Relaxed structures: amorphous Si70La16Mg14 oxynitride with 69% N

A learned potential made each cell by melting and quenching, and DFT then relaxed it at 0 K.

A cell of the glass, with its volume free (La7Mg6N39O18Si30), relaxed in r2SCAN+rVV10:
100
Lattice="10.8949 0 0 0 10.8949 0 0 0 10.8949" pbc="T T T"
Si 6.459 5.982 0.139
N 5.37 7.422 0.241
N 9.472 3.934 0.599
Mg 9.893 6.048 0.595
Si 3.671 7.213 0.618
La 8.032 1.965 0.719
O 3.351 5.609 0.687
Si 3.912 1.745 0.802
Mg 1.489 3.2 0.807
O 5.77 4.599 0.833
N 5.642 1.484 0.94
N 7.821 6.434 1.017
La 7.926 8.842 0.985
Si 10.836 8.992 1.336
N 3.754 10.88 1.376
N 0.049 1.84 1.605
N 3.331 3.088 1.65
Si 4.244 4.53 1.578
N 1.176 10.068 1.766
N 10.428 7.491 1.982
O 9.688 10.232 1.964
Si 10.226 3.346 2.086
N 3.177 8.072 2.125
Si 5.266 0.312 2.18
O 0.678 4.35 2.224
Si 2.765 9.84 2.232
Mg 7.876 4.847 2.29
O 6.222 9.912 2.343
Si 0.061 0.384 2.367
N 8.793 3.152 2.94
N 4.211 5.149 3.135
Mg 2.355 4.086 3.435
La 5.848 7.54 3.398
O 4.611 0.993 3.537
O 6.76 5.551 3.693
Si 10.324 7.338 3.693
Si 2.519 8 3.804
N 2.764 9.726 4.035
N 0.288 0.337 4.076
O 8.995 8.198 4.139
Si 5.43 4.674 4.235
N 6.051 3.135 4.251
N 0.859 8.143 4.271
O 0.419 3.134 4.44
N 10.113 5.795 4.504
Mg 7.962 3.205 4.708
Si 1.111 9.835 4.721
Si 5.396 1.731 4.776
O 3.493 7.327 4.94
Si 0.56 1.661 5.147
Si 0.33 4.636 5.173
N 6.286 0.445 5.298
O 2.179 1.64 5.379
N 1.94 5.075 5.403
N 6.633 8.31 5.382
Si 8.288 8.471 5.653
N 4.859 5.217 5.755
O 7.779 4.799 6.031
Si 9.129 5.723 6.001
Si 3.343 5.923 5.96
N 8.727 10.193 6.015
La 4.89 9.506 6.076
O 4.515 2.289 6.156
Si 7.461 0.474 6.43
N 0.781 10.106 6.408
O 8.055 2.126 6.466
N 10.508 1.566 6.584
N 10.199 4.333 6.577
Si 3.124 1.681 6.69
N 8.967 7.244 6.706
Si 10.114 10.762 6.823
Si 9.454 2.8 7.257
N 3.375 0.169 7.394
La 6.076 4.347 7.465
N 3.199 6.316 7.63
Si 1.921 10.269 7.7
O 2.355 2.621 7.796
N 6.794 0.042 7.949
O 2.164 8.72 8.044
La 1.225 5.077 8.21
N 4.819 8.491 8.526
N 9.575 10.467 8.459
Si 3.314 7.7 8.583
Mg 8.735 6.871 8.734
N 8.994 2.986 8.856
Si 7.92 10.152 8.962
N 1.224 0.25 9.056
Si 1.857 1.945 9.278
N 6.541 5.998 9.279
Si 6.047 7.677 9.355
N 7.533 8.524 9.36
N 10.229 5.601 9.477
Si 10.774 10.257 9.595
La 4.935 10.862 9.555
N 0.805 3.186 9.794
Si 10.023 3.91 9.869
N 3.326 1.744 10.112
O 2.821 7.62 10.177
O 7.75 10.836 10.461
N 10.459 9.019 10.597

A cell of the glass, with its volume free (La7Mg6N39O18Si30), relaxed in r2SCAN+rVV10:
100
Lattice="10.8669 0 0 0 10.8669 0 0 0 10.8669" pbc="T T T"
N 1.841 0.844 0.027
La 4.923 9.543 0.007
N 8.629 9.181 0.274
O 6.538 2.901 0.497
N 4.223 6.947 0.506
Si 10.247 8.88 0.493
O 2.313 9.121 0.654
O 6.847 5.773 0.984
Si 2.589 7.504 1.036
N 7.665 0.551 1.113
Mg 9.856 1.096 1.054
La 3.098 2.702 1.186
O 10.411 7.428 1.311
Si 1.669 10.582 1.25
N 4.811 0.926 1.365
Si 6.391 1.595 1.503
Si 5.342 5.965 1.474
N 0.024 10.104 1.603
La 8.908 4.182 1.748
Si 7.942 9.829 1.716
O 6.586 8.881 1.815
O 4.473 4.683 1.888
N 2.008 6.755 2.422
N 4.146 9.239 2.392
Si 4.006 0.024 2.632
N 2.365 0.429 2.619
O 9.716 2.106 2.67
Si 0.368 7.041 2.718
O 5.399 6.837 2.885
Si 5.47 8.467 2.958
N 6.421 2.274 3.063
N 8.665 9.763 3.238
N 10.34 5.67 3.327
Si 10.339 9.83 3.369
Mg 3.689 5.325 3.615
N 3.567 3.059 3.713
O 0.175 8.355 3.74
N 8.036 4.367 3.98
Si 4.995 2.198 4.083
N 4.624 0.498 4.184
Si 10.059 1.708 4.235
Si 7.427 2.863 4.324
N 10.835 0.163 4.507
N 0.382 3.004 4.626
Si 0.322 4.761 4.615
Si 8.865 5.672 4.605
N 5.825 8.782 4.601
Mg 2.087 0.204 4.691
Si 2.253 3.132 4.81
N 2.008 4.887 4.936
N 8.547 1.802 5.139
N 7.783 6.87 5.125
Mg 7.71 10.013 5.065
O 4.657 6.29 5.247
O 5.955 2.87 5.312
Si 4.849 10.096 5.322
Si 6.034 7.169 5.358
N 10.128 5.449 5.761
N 3.263 9.56 5.857
N 2.383 1.913 5.953
La 2.471 6.915 6.23
N 5.997 10.714 6.463
O 8.657 9.081 6.607
Mg 0.37 2.753 6.829
Si 8.088 7.513 6.772
N 6.366 7.457 7.011
La 7.094 2.034 7.238
Si 10.187 5.568 7.496
Si 2.757 1.738 7.589
Si 3.085 9.67 7.579
La 10.583 10.091 7.607
O 3.5 3.197 7.949
N 0.786 6.387 7.879
N 8.901 6.621 7.91
N 10.135 3.936 7.992
N 1.696 8.85 8.032
Si 5.308 10.491 7.978
N 3.714 0.385 8.081
N 1.152 1.438 8.202
Si 5.363 7.46 8.337
N 4.479 8.944 8.329
N 4.24 6.083 8.467
Si 4.47 4.262 8.711
N 6.033 3.748 8.771
Si 1.098 7.55 9.049
N 8.244 2.155 9.246
O 6.335 10.865 9.162
Si 9.581 3.325 9.465
O 10.223 0.191 9.709
O 6.226 7.723 9.679
Si 0.638 1.344 9.834
O 10.718 8.377 9.821
Si 7.193 3.385 9.936
Mg 8.12 0.196 10.002
Si 3.471 6.103 10.049
O 3.611 4.442 10.172
La 8.23 6.855 10.208
N 8.526 4.441 10.279
N 1.997 6.864 10.325
N 10.675 2.647 10.605

A cell of the glass, with its volume free (La7Mg6N41O17Si31), relaxed in r2SCAN+rVV10:
102
Lattice="10.8497 0 0 0 10.8497 0 0 0 10.8497" pbc="T T T"
N 8.51 0.304 0.101
La 10.211 2.809 0.627
Mg 6.555 3.321 0.713
N 5.481 6.852 0.751
Si 5.371 8.692 0.917
Si 7.909 9.726 0.863
N 3.838 0.684 1.004
Si 2.871 10.154 0.977
Si 3.557 3.581 1.287
N 3.064 5.276 1.262
O 8.23 3.164 1.628
Si 4.643 5.839 1.837
N 3.915 8.958 1.845
N 1.348 10.164 1.796
O 9.141 9.236 1.888
N 6.541 9.564 1.893
N 5.248 4.186 2.047
Mg 4.896 0.134 2.586
O 8.405 6.474 2.595
N 3.07 2.995 2.807
O 10.803 3.666 2.755
N 0.042 7.567 2.814
Si 9.244 7.824 2.822
Si 0.995 8.998 2.979
La 1.431 5.538 3.334
N 4.473 6.629 3.335
La 8.549 4.347 3.4
Si 3.892 8.293 3.414
Si 4.637 3.318 3.474
N 5.517 1.822 3.868
N 2.265 8.107 3.916
Mg 6.934 9.374 4.016
O 3.438 0.204 4.083
La 1.388 1.446 4.089
O 8.593 8.393 4.284
N 0.62 9.995 4.381
N 5.016 8.978 4.546
Si 5.011 6.06 4.849
N 4.583 4.369 4.881
Si 4.255 1.201 5.063
Si 6.778 1.524 5.151
Mg 9.655 9.806 5.158
O 6.568 5.994 5.274
Si 1.402 8.764 5.314
N 7.9 0.199 5.377
N 7.524 3.023 5.361
N 3.061 2.194 5.659
N 9.958 4.404 5.798
N 2.014 4.826 5.763
Si 3.372 3.784 6.069
La 8.696 6.605 6.134
O 4.25 6.978 6.088
N 0.096 7.982 6.082
Si 4.38 8.714 6.073
N 5.488 0.98 6.21
O 2.744 9.126 6.277
Si 8.72 3.384 6.542
Mg 6.121 4.205 6.452
O 0.782 0.995 6.598
Si 0.58 4.563 6.638
Si 8.438 0.413 7.054
O 9.546 10.031 7.209
N 9.269 1.923 7.255
N 5.138 9.427 7.444
N 4.292 4.075 7.496
Mg 2.953 6.181 7.5
N 7.85 4.455 7.567
Si 10.458 8.542 7.611
Si 5.572 0.282 7.777
Si 0.027 1.792 7.796
N 0.736 3.343 7.908
O 0.714 5.739 7.868
La 2.395 0.07 8.02
N 9.153 7.613 8.163
N 7.218 0.507 8.312
N 0.893 8.888 8.585
O 3.544 7.775 8.745
N 4.445 0.982 8.805
N 6.336 7.254 8.902
Si 5.122 8.49 8.917
Si 1.128 4.56 9.028
Si 4.157 4.074 9.199
Si 7.542 4.36 9.186
O 0.254 1.076 9.257
N 2.788 5.155 9.334
Si 8.068 7.382 9.385
Si 2.163 8.329 9.617
O 8.055 2.856 9.809
N 5.805 4.517 9.778
Si 7.521 1.179 9.903
N 7.948 5.769 10.132
Si 6.212 6.14 10.226
N 2.455 9.875 10.221
N 5.365 9.383 10.271
Si 4.472 1.326 10.452
N 3.791 2.963 10.545
N 0.667 4.614 10.646
O 8.227 8.512 10.569
O 6.136 1.57 10.743
La 10.768 9.791 10.679
Si 2.004 5.764 10.836
N 1.608 7.348 10.821

A cell of the glass, with its volume free (La7Mg6N39O18Si30), relaxed in r2SCAN+rVV10:
100
Lattice="10.7232 0 0 0 10.7232 0 0 0 10.7232" pbc="T T T"
O 4.487 2.512 0.274
Si 3.073 3.406 0.275
Mg 3.226 8.622 0.394
Si 1.819 0.865 0.479
N 0.527 6.018 0.533
Si 4.951 0.919 0.636
Si 0.55 7.79 0.646
N 9.748 8.487 0.692
Si 2.209 5.525 0.86
N 3.401 0.094 0.963
Si 7.789 4.785 1.009
O 6.572 5.986 1.056
O 8.925 1.159 1.193
O 7.265 3.19 1.183
N 3.023 6.766 1.619
N 6.194 0.715 1.742
N 2.455 4.017 1.78
Si 7.566 1.652 1.999
O 1.244 8.415 2.026
N 1.259 0.906 2.118
Mg 4.885 5.962 2.223
N 8.721 4.943 2.37
La 10.049 9.952 2.603
Si 2.78 0.317 2.695
La 0.263 3.132 2.732
Si 2.703 7.774 2.982
O 3.757 1.399 3.344
Mg 3.658 3.299 3.267
O 4.398 7.441 3.422
N 5.369 4.438 3.483
La 5.626 9.454 3.497
N 8.103 1.889 3.579
Mg 7.368 3.783 3.623
Si 9.192 5.876 3.641
N 2.935 9.553 3.555
O 0.051 5.371 4.007
N 9.606 7.497 4.078
N 8.061 9.918 4.33
N 1.883 7.451 4.502
Si 7.624 0.797 4.816
N 1.081 2.944 4.848
O 5.835 0.719 4.877
O 8.363 5.034 4.902
Si 0.359 6.818 4.859
N 7.05 7.297 4.94
O 0.502 9.858 4.867
Si 1.962 9.154 5.005
Si 5.311 4.121 5.113
Si 8.356 8.372 5.072
Mg 4.982 6.916 5.184
N 3.969 3.132 5.517
O 6.579 3.084 5.503
O 4.876 8.811 5.59
Si 4.569 1.452 5.716
Si 7.283 5.941 5.928
N 2.944 0.943 5.977
Si 2.291 2.591 5.96
N 5.713 5.325 6.204
N 8.22 1.249 6.375
Mg 9.812 10.36 6.413
La 10.277 3.94 6.466
N 0.131 6.436 6.499
N 8.984 8.518 6.626
N 2.538 9.13 6.696
Si 7.002 2.303 6.917
Si 4.16 8.551 6.993
Si 2.257 0.019 7.251
N 5.403 1.555 7.303
O 3.903 6.961 7.308
N 8.254 5.838 7.367
Si 9.479 7.108 7.367
N 0.656 0.198 7.533
N 1.883 3.173 7.516
N 5.137 9.379 8.11
N 7.311 3.339 8.213
La 4.546 4.335 8.208
La 1.788 6.706 8.335
Si 4.849 0.331 8.375
O 3.222 0.4 8.558
Si 7.565 4.958 8.721
N 0.232 4.576 8.902
Si 10.685 0.264 9.019
Si 1.003 3.051 8.986
N 9.908 7.2 9.049
O 10.373 1.966 9.101
N 6.117 5.664 9.236
N 9.21 10.197 9.194
Si 5.885 9.172 9.66
La 8.04 1.476 9.778
N 5.675 0.253 9.894
Si 10.145 5.624 9.941
N 7.355 8.252 9.854
Si 9.049 8.609 9.868
N 3.058 4.905 10.145
N 8.561 4.977 10.213
O 1.643 8.138 10.153
O 0.889 10.637 10.318
N 1.878 2.371 10.353
Si 6.27 6.918 10.357
N 5.037 8.072 10.653

A cell of the glass, with its volume free (La7Mg6N39O18Si30), relaxed in r2SCAN+rVV10:
100
Lattice="10.6843 0 0 0 10.6843 0 0 0 10.6843" pbc="T T T"
Si 9.905 1.188 0.04
La 2.544 1.442 0.145
O 1.24 5.971 0.175
O 7.047 8.488 0.245
N 3.256 4.017 0.344
Si 10.343 6.273 0.4
Si 7.646 10.049 0.438
N 9.422 10.149 0.447
N 6.808 3.023 0.528
Si 5.722 7.46 0.535
Mg 5.307 4.379 0.551
Si 0.144 9.11 0.758
N 3.455 9.955 0.847
O 9.289 5.169 1.079
Mg 8.552 3.18 1.486
N 10.433 7.617 1.484
N 10.165 1.782 1.686
O 6.995 10.559 1.832
Mg 1.771 6.761 1.931
N 1.043 10.091 1.851
Si 3.151 3.975 2.057
O 5.888 7.176 2.135
La 5.515 1.664 2.288
Si 2.693 9.567 2.314
La 8.334 7.127 2.436
O 4.752 4.241 2.489
N 2.731 2.393 2.57
Si 10.6 0.421 2.655
N 2.125 5.038 2.859
Mg 0.652 3.088 3.02
O 7.374 2.811 3.13
N 2.741 8.078 3.193
O 9.523 10.116 3.415
O 3.257 10.678 3.358
O 0.796 1.162 3.837
Si 2.453 1.313 3.891
N 7.768 5.304 4.059
La 5.03 5.994 4.157
Si 7.693 3.618 4.478
Si 1.823 5.12 4.529
O 5.549 0.96 4.56
N 8.977 7.94 4.698
N 0.946 6.594 4.819
Si 2 7.952 4.751
N 0.85 3.815 4.937
Si 9.975 9.348 4.852
La 6.868 9.817 4.877
O 0.95 9.219 4.977
N 9.056 2.827 5.147
Si 8.243 6.435 5.298
N 2.884 1.423 5.494
N 3.269 5.008 5.566
O 6.593 3.429 5.738
N 6.686 7.132 5.688
Si 4.382 0.668 5.757
Si 10.188 3.864 5.95
N 4.605 9.68 5.951
N 9.684 10.596 5.965
N 9.404 5.466 6.246
Si 9.277 1.515 6.262
N 2.884 7.645 6.287
Mg 2.361 3.148 6.414
Si 0.155 6.457 6.403
Si 2.764 5.954 6.926
Si 6.498 2.347 6.984
N 7.796 1.2 7.095
N 5.038 1.507 7.081
N 10.406 2.599 7.217
Si 6.572 7.762 7.239
Si 3.93 8.733 7.179
N 1.178 5.492 7.323
N 10.555 7.888 7.299
O 6.936 9.4 7.288
La 0.894 10.125 7.6
N 5.067 7.582 7.913
O 7.813 7.137 8.082
Si 7.772 10.506 8.196
N 3.05 2.978 8.388
Si 9.286 7.828 8.424
Si 4.547 2.268 8.523
N 6.281 3.072 8.534
N 3.113 9.458 8.515
N 3.278 5.71 8.648
O 9.041 9.485 8.586
Si 10.663 2.599 8.935
Mg 1.111 6.757 9.005
Si 4.613 6.608 9.245
La 8.023 4.737 9.396
N 0.504 1.032 9.52
O 0.941 3.816 9.502
Si 2.578 4.229 9.464
N 9.708 6.732 9.613
N 7.257 0.376 9.733
N 9.238 2.612 9.924
N 4.789 1.549 10.049
Si 6.455 1.965 9.962
N 5.956 6.025 10.21
O 1.304 8.741 10.213
Si 3.118 9.029 10.165
N 4.128 7.671 10.525

A cell of the glass, with its volume free (La7Mg6N39O18Si30), relaxed in r2SCAN+rVV10:
100
Lattice="10.7435 0 0 0 10.7435 0 0 0 10.7435" pbc="T T T"
Mg 10.035 6.316 0.008
Si 2.54 0.875 0.076
N 8.713 4.587 0.131
N 1.379 6.214 0.435
O 9.486 1.377 0.506
Mg 5.149 2.648 0.587
Si 7.897 0.996 0.678
Si 9.094 8.937 0.853
O 10.6 9.764 0.915
Si 7.606 3.974 1.29
Mg 6.094 9.475 1.26
O 6.238 4.919 1.364
N 7.972 10.139 1.389
N 7.212 2.305 1.464
N 3.606 8.957 1.664
N 2.944 0.985 1.763
O 1.901 3.84 1.939
Si 2.079 5.563 1.86
O 9.376 7.721 1.919
O 5.984 7.673 1.978
N 3.759 6.016 2.056
La 10.363 3.079 2.41
N 4.457 3.276 2.444
Si 4.394 7.579 2.441
Si 4.992 4.855 2.475
Si 2.947 2.601 2.578
Si 3.734 10.448 2.619
O 8.386 4.397 2.71
O 5.352 10.645 2.675
La 0.853 8.43 2.995
O 1.24 6.185 3.123
La 7.698 6.59 3.343
La 7.446 0.095 3.833
O 9.76 1.437 3.943
N 5.687 5.386 3.953
N 2.385 2.283 4.108
N 4.356 7.831 4.142
N 2.973 10.179 4.178
O 10.246 4.26 4.423
O 10.125 7.172 4.639
N 10.373 9.711 4.788
Si 4.913 6.458 5.038
Si 2.547 0.924 5.074
Si 10.376 0.594 5.249
N 6.399 1.61 5.229
Si 10.5 5.62 5.205
N 7.867 8.721 5.152
Si 3.778 9.009 5.259
La 4.321 3.442 5.423
Si 9.496 8.512 5.539
La 8.205 3.148 5.67
O 1.128 0.8 5.893
N 3.698 5.689 5.861
N 5.323 9.668 5.95
O 9.06 5.627 6.15
Si 5.415 0.653 6.221
N 6.11 7.033 6.249
N 3.744 1.045 6.254
N 0.971 5.626 6.333
O 9.432 1.193 6.433
N 2.666 8.247 6.359
Si 6.676 8.671 6.374
O 6.38 4.317 6.565
Si 2.482 6.508 6.63
Si 6.391 5.732 7.307
N 9.659 8.091 7.295
Si 9.144 6.443 7.614
N 3.804 3.469 7.847
N 5.908 0.957 7.898
Si 0.819 5.02 8.003
N 7.297 9.25 7.994
Mg 3.947 1.462 8.203
Mg 10.21 1.88 8.152
N 8.413 3.021 8.313
N 7.686 5.974 8.383
N 1.979 6.29 8.373
La 1.509 8.857 8.35
N 1.048 3.417 8.548
O 5.202 5.812 8.454
Si 8.979 9.122 8.641
N 10.051 5.479 8.682
Si 6.942 2.21 8.84
Si 4.753 4.308 8.978
Si 6.377 10.395 8.992
N 10.109 10.485 8.973
Si 2.638 3.37 9.16
Si 8.558 4.531 9.18
Mg 5.697 7.432 9.505
N 6.042 3.415 9.607
N 7.283 0.822 9.859
N 3.369 2.052 10.027
Si 2.657 6.195 9.991
N 3.682 7.525 9.961
N 2.629 10.124 10.03
N 3.434 4.67 10.082
N 9 8.193 10.078
N 5.421 9.478 10.09
Si 10.494 0.268 10.557
Si 3.782 9.041 10.593
O 0.972 1.3 10.696
